Relaxed surfaces of SrSiO3 (P21/c)

Miller indices refer to the conventional cell with roughly a = 7.5 Å, b = 6.2 Å, c = 13.6 Å, beta = 116.8°. A slab's termination, or an adsorbate's site, needn't be the most stable one. Unless it was free, the lattice is the bulk crystal's, which may come from another functional.

A (001) slab (48 O, 16 Si and 16 Sr atoms), relaxed in r2SCAN+rVV10 with the first 42 atoms held:
80
Lattice="6.0453 0 0 0 7.4502 0 0 0 38.8733" pbc="T T F"
O 4.972 4.876 13.229
O 1.949 5.641 13.682
Sr 5.487 2.888 14.524
O 2.496 3.239 14.571
O 3.733 0.975 14.689
Sr 5.456 6.611 14.946
Si 2.12 4.814 15.032
O 1.058 1.029 15.23
Si 2.491 1.738 15.344
O 0.782 4.761 15.896
O 3.396 5.339 15.938
O 2.649 2.111 16.954
O 5.263 2.689 16.996
Si 3.554 5.712 17.548
O 4.987 6.421 17.662
Sr 0.589 0.839 17.946
Si 3.925 2.636 17.86
O 2.312 6.475 18.203
O 3.549 4.212 18.321
Sr 0.558 4.562 18.367
O 4.096 1.809 19.21
O 1.074 2.574 19.663
Sr 3.581 7.271 20.506
O 0.527 0.172 20.552
O 5.335 5.358 20.67
Sr 3.612 3.544 20.928
Si 0.903 1.747 21.013
O 1.965 5.413 21.211
Si 0.532 6.121 21.325
O 2.24 1.694 21.877
O 5.672 2.272 21.919
O 0.374 6.495 22.936
O 3.805 7.073 22.978
Si 5.514 2.645 23.53
O 4.081 3.354 23.644
Si 5.143 7.02 23.842
Sr 2.433 5.223 23.927
O 0.71 3.408 24.185
O 5.519 1.145 24.303
Sr 2.465 1.495 24.349
O 4.972 6.193 25.192
O 1.949 6.958 25.645
O 1.452 1.164 7.722
O 0.356 6.269 8.561
O 5.106 4.045 8.842
Sr 3.511 5.938 8.761
Sr 3.4 2.233 8.925
Si 0.911 0.352 8.96
O 1.884 4.14 9.201
Si 0.401 4.774 9.315
O 5.627 0.964 9.804
O 2.153 0.215 9.985
O 0.329 5.139 10.953
O 3.757 5.742 11.073
Si 5.47 1.325 11.434
O 4.015 2.005 11.554
Si 5.135 5.694 11.874
Sr 2.373 3.902 11.952
O 0.648 2.103 12.119
O 5.511 7.288 12.259
Sr 2.411 0.187 12.392
Sr 5.433 4.196 26.481
O 2.488 4.546 26.615
O 3.671 2.281 26.754
Sr 5.396 0.482 26.921
Si 2.112 6.139 26.999
O 0.993 2.379 27.319
Si 2.447 3.058 27.439
O 0.734 6.092 27.801
O 3.352 6.694 27.92
O 5.175 4.169 28.888
O 2.604 3.42 29.069
Si 3.424 7.06 29.558
O 4.906 0.244 29.672
Sr 0.377 2.15 29.948
Si 3.934 4.031 29.913
O 2.084 0.338 30.031
Sr 0.488 5.896 30.112
O 3.378 5.564 30.313
O 4.475 3.219 31.151
